Relaxed surfaces of BaSrCaMoO6 (F-43m)

Miller indices refer to the conventional cell with roughly a = 8.4 Å. A slab's termination, or an adsorbate's site, needn't be the most stable one. Unless it was free, the lattice is the bulk crystal's, which may come from another functional.

A (100) slab (3 Ba, 3 Ca, 3 Mo, 18 O and 3 Sr atoms), relaxed in r2SCAN+rVV10 with the first 10 atoms held:
30
Lattice="5.8641 0 0 0 5.8641 0 0 0 26.3287" pbc="T T F"
Mo 2.932 0 12.047
O 1.581 1.351 12.047
O 4.283 1.351 12.047
Ca 0 2.932 12.047
O 1.581 4.513 12.047
O 4.283 4.513 12.047
O 2.932 0 13.957
Sr 0 0 14.12
Ba 2.932 2.932 14.12
O 0 2.932 14.282
Ca 2.932 0 7.728
O 1.326 1.626 7.93
O 4.538 1.626 7.93
O 1.326 4.238 7.93
O 4.538 4.238 7.93
Mo 0 2.932 8.128
Sr 2.932 2.932 9.791
Ba 0 0 9.949
O 0 2.932 9.913
O 2.932 0 10.074
O 1.355 1.586 16.19
O 4.509 1.586 16.19
Mo 0 2.932 16.213
O 1.355 4.278 16.19
O 4.509 4.278 16.19
Ca 2.932 0 16.269
Sr 2.932 2.932 17.92
O 0 2.932 18.124
Ba 0 0 18.19
O 2.932 0 18.469

A (110) slab (4 Ba, 4 Ca, 4 Mo, 24 O and 4 Sr atoms), relaxed in r2SCAN+rVV10 with the first 16 atoms held:
40
Lattice="5.8641 0 0 0 8.293 0 0 0 27.2985" pbc="T T F"
Sr 2.932 0 12.183
O 0 0.162 12.183
Mo 0 2.073 12.183
O 0 3.984 12.183
Ba 2.932 4.147 12.183
Ca 0 6.22 12.183
O 1.351 2.073 13.534
O 4.513 2.073 13.534
O 1.581 6.22 13.764
O 4.283 6.22 13.764
Ba 0 0 15.115
Ca 2.932 2.073 15.115
Sr 0 4.147 15.115
O 2.932 4.309 15.115
Mo 2.932 6.22 15.115
O 2.932 8.131 15.115
O 1.469 6.141 8.059
O 4.395 6.141 8.059
Mo 2.932 6.201 9.082
Ca 2.932 2.075 9.303
O 2.932 8.141 9.293
O 2.932 4.268 9.369
Ba 0 8.05 9.414
Sr 0 4.56 9.53
O 1.577 6.238 10.67
O 4.287 6.238 10.67
O 1.33 2.055 10.763
O 4.534 2.055 10.763
O 1.602 6.201 16.536
O 4.262 6.201 16.536
O 1.355 2.091 16.628
O 4.509 2.091 16.628
Sr 2.932 0.413 17.769
O 0 0.121 17.929
Ba 2.932 3.904 17.884
O 0 3.995 18.005
Ca 0 6.222 17.996
Mo 0 2.054 18.216
O 1.463 1.994 19.239
O 4.401 1.994 19.239

A (210) slab (6 Ba, 6 Ca, 6 Mo, 36 O and 6 Sr atoms), relaxed in r2SCAN+rVV10 with the first 29 atoms held:
60
Lattice="8.293 0 0 -4.1465 9.2719 0 0 0 27.6356" pbc="T T F"
O 6.22 2.636 11.464
Ba 0 7.418 11.536
Sr 4.147 7.418 11.536
O 2.073 2.927 11.609
O 6.22 0.073 12.318
Ca -2.073 4.636 12.463
O 0.162 4.636 12.463
Mo 2.073 4.636 12.463
O 3.984 4.636 12.463
O -2.073 9.199 12.609
O 2.073 6.345 13.318
Ba 0 1.854 13.391
Sr 4.147 1.854 13.391
O -2.073 6.636 13.463
O 2.073 3.781 14.172
Mo -2.073 8.345 14.318
O -0.162 8.345 14.318
Ca 2.073 8.345 14.318
O 4.309 8.345 14.318
O 6.22 3.636 14.463
O 2.073 0.782 15.172
Sr 0 5.563 15.245
Ba 4.147 5.563 15.245
O 6.22 1.072 15.318
O -2.073 7.49 16.027
O -0.162 2.782 16.172
Ca 2.073 2.782 16.172
O 4.309 2.782 16.172
Mo 6.22 2.782 16.172
O -2.041 6.752 7.117
O 4.336 6.1 8.846
Mo -2.093 6.524 8.81
Ca 2.06 6.537 8.75
O -0.212 6.07 8.91
O 6.284 1.929 9.024
O -2.139 8.036 9.807
Ba 4.274 3.602 9.89
O 2.179 8.368 9.871
Sr -0.229 3.651 10.066
O -2.092 5.19 10.283
Mo 6.254 0.862 10.489
Ca 2.081 0.854 10.608
O 4.325 0.937 10.672
O -0.124 1.007 10.71
O 2.072 5.418 10.69
O 2.111 7.423 16.325
Sr 3.798 9.183 16.939
O 1.99 4.859 16.968
Ba 4.217 0.09 17.117
O 6.23 4.521 17.088
O 6.23 1.958 17.867
O 4.03 6.407 17.944
Ca -2.083 6.505 17.966
O 0.135 6.56 18.022
Mo 2.049 6.571 18.158
O 2.219 2.07 18.32
Sr 3.875 3.829 18.479
Ba 0.266 3.593 18.719
O 2.202 8.244 18.774
O 2.13 5.364 19.531

A (111) slab (6 Ba, 6 Ca, 6 Mo, 36 O and 6 Sr atoms), relaxed in r2SCAN+rVV10 with the first 22 atoms held:
60
Lattice="5.8641 0 0 0 10.1569 0 0 0 30.164" pbc="T T F"
Ca 0 0 12.688
Ca 2.932 5.078 12.688
Ba 0 3.386 13.885
Ba 2.932 8.464 13.885
O 1.581 0.913 13.979
O 4.283 0.913 13.979
O 2.932 3.253 13.979
O 1.351 5.991 13.979
O 4.513 5.991 13.979
O 0 8.331 13.979
Mo 2.932 1.693 15.082
Mo 0 6.771 15.082
O 2.932 0.133 16.185
O 1.581 2.473 16.185
O 4.283 2.473 16.185
O 0 5.211 16.185
O 1.351 7.551 16.185
O 4.513 7.551 16.185
Sr 0 0 16.279
Sr 2.932 5.078 16.279
Ca 0 3.386 17.476
Ca 2.932 8.464 17.476
Ca 2.932 1.755 8.033
O 1.33 2.77 8.932
O 4.534 2.77 8.932
O 1.549 7.782 9.206
O 4.316 7.782 9.206
O 2.932 0.043 9.264
Ba 2.932 5.155 9.311
Ba 0 10.059 9.351
O 0 5.154 9.622
Mo 0 3.43 10.223
Mo 2.932 8.443 10.182
O 0 1.718 11.191
O 2.932 6.848 11.313
O 1.447 3.892 11.393
O 4.417 3.892 11.393
Sr 0 7 11.38
O 1.582 9.22 11.425
O 4.282 9.22 11.425
Sr 2.932 1.647 11.63
Ba 2.932 1.798 18.633
O 1.602 4.389 18.705
O 4.262 4.389 18.705
Ba 0 6.786 18.692
O 1.356 9.545 18.737
O 4.508 9.545 18.737
O 2.932 6.804 18.96
O 0 1.732 19.107
Mo 2.932 5.18 20.006
Mo 0 10.128 20.002
Sr 0 3.749 20.606
Sr 2.932 8.598 20.702
O 0 8.485 20.77
O 2.932 3.386 20.913
O 1.524 5.72 20.995
O 4.34 5.72 20.995
O 1.431 0.564 21.183
O 4.433 0.564 21.183
Ca 2.932 1.7 22.147

A (100) slab (5 Ba, 5 Ca, 5 Mo, 30 O and 5 Sr atoms), relaxed in r2SCAN+rVV10 with the first 20 atoms held:
50
Lattice="5.8641 0 0 0 5.8641 0 0 0 34.6217" pbc="T T F"
O 2.932 0 13.957
Sr 0 0 14.12
Ba 2.932 2.932 14.12
O 0 2.932 14.282
Ca 2.932 0 16.193
O 1.351 1.581 16.193
O 4.513 1.581 16.193
Mo 0 2.932 16.193
O 1.351 4.283 16.193
O 4.513 4.283 16.193
O 0 2.932 18.104
Ba 0 0 18.266
Sr 2.932 2.932 18.266
O 2.932 0 18.429
Mo 2.932 0 20.34
O 1.581 1.351 20.34
O 4.283 1.351 20.34
Ca 0 2.932 20.34
O 1.581 4.513 20.34
O 4.283 4.513 20.34
Ca 2.932 0 7.734
O 1.326 1.627 7.968
O 4.538 1.627 7.968
O 1.326 4.237 7.968
O 4.538 4.237 7.968
Mo 0 2.932 8.18
Sr 2.932 2.932 9.817
Ba 0 0 9.968
O 0 2.932 9.963
O 2.932 0 10.07
Mo 2.932 0 12.013
O 1.579 1.343 12.04
O 4.286 1.343 12.04
O 1.579 4.521 12.04
O 4.286 4.521 12.04
Ca 0 2.932 12.13
O 2.932 0 22.245
Sr 0 0 22.378
Ba 2.932 2.932 22.362
O 0 2.932 22.575
O 1.355 1.587 24.473
O 4.509 1.587 24.473
Mo 0 2.932 24.505
O 1.355 4.277 24.473
O 4.509 4.277 24.473
Ca 2.932 0 24.557
Sr 2.932 2.932 26.196
O 0 2.932 26.412
Ba 0 0 26.474
O 2.932 0 26.754

A (210) slab (9 Ba, 9 Ca, 9 Mo, 54 O and 9 Sr atoms), relaxed in r2SCAN+rVV10 with the first 30 atoms held:
90
Lattice="8.293 0 0 -4.1465 9.2719 0 0 0 33.1988" pbc="T T F"
O 2.073 3.781 14.172
Mo -2.073 8.345 14.318
O -0.162 8.345 14.318
Ca 2.073 8.345 14.318
O 4.309 8.345 14.318
O 6.22 3.636 14.463
O 2.073 0.782 15.172
Sr 0 5.563 15.245
Ba 4.147 5.563 15.245
O 6.22 1.072 15.318
O -2.073 7.49 16.027
O -0.162 2.782 16.172
Ca 2.073 2.782 16.172
O 4.309 2.782 16.172
Mo 6.22 2.782 16.172
O 2.073 7.345 16.317
O 6.22 4.491 17.027
Sr 0 0 17.099
Ba 4.147 0 17.099
O 2.073 4.781 17.172
O 6.22 1.927 17.881
Ca -2.073 6.49 18.026
O 0.162 6.49 18.026
Mo 2.073 6.49 18.026
O 3.984 6.49 18.026
O 2.073 1.782 18.172
O 2.073 8.199 18.881
Ba 0 3.709 18.954
Sr 4.147 3.709 18.954
O -2.073 8.49 19.026
O -1.867 6.725 7.179
O 4.365 6.164 8.773
Ca 2.073 6.613 8.789
Mo -2.064 6.523 8.866
O 6.304 2.102 9.107
O -0.152 6.06 9.063
Ba 4.196 3.69 9.848
O -2.082 8.051 9.827
O 2.06 8.51 9.821
Sr -0.209 3.717 10.091
O -2.141 5.14 10.277
Mo 6.252 0.973 10.511
Ca 2.091 0.879 10.617
O -0.139 0.895 10.714
O 4.338 1.075 10.76
O 2.266 5.61 10.78
O 1.89 3.039 11.33
Ba 0.091 7.483 11.576
Sr 3.977 7.666 11.589
O 6.339 2.57 11.691
O 6.226 0.014 12.341
O 3.979 4.275 12.478
Mo 2.116 4.621 12.464
O 0.191 4.743 12.5
Ca 6.197 4.654 12.486
O -2.065 9.239 12.61
Sr 4.411 1.783 13.345
O 2.263 6.324 13.28
Ba -0.005 1.819 13.411
O -2.107 6.656 13.428
O 2.032 5.631 19.723
Mo 2.113 0.929 19.881
Ca 6.197 0.922 19.903
O 0.185 1.05 19.911
O -2.107 5.171 19.928
O 3.982 0.62 20.006
O 2.472 2.686 20.513
Ba 4.093 7.39 20.783
Sr 0.32 7.471 20.83
O 5.996 2.78 21.196
Ca 2.05 4.504 21.684
O 4.31 4.836 21.727
O 1.896 0.394 21.767
O -0.201 4.163 21.776
Mo 6.216 4.625 21.757
O 2.249 9.043 21.814
O -1.629 6.469 22.178
Sr -0.241 1.653 22.452
O 1.872 6.549 22.583
Ba 4.126 1.911 22.781
Ca -2.032 8.233 23.391
O 4.072 7.945 23.504
O 0.192 8.494 23.548
O 6.025 4.318 23.614
Mo 2.095 8.329 23.697
O 2.212 3.721 23.812
Sr 3.809 5.522 24.103
O 6.521 0.744 24.248
Ba 0.26 5.327 24.248
O 2.066 7.181 25.107
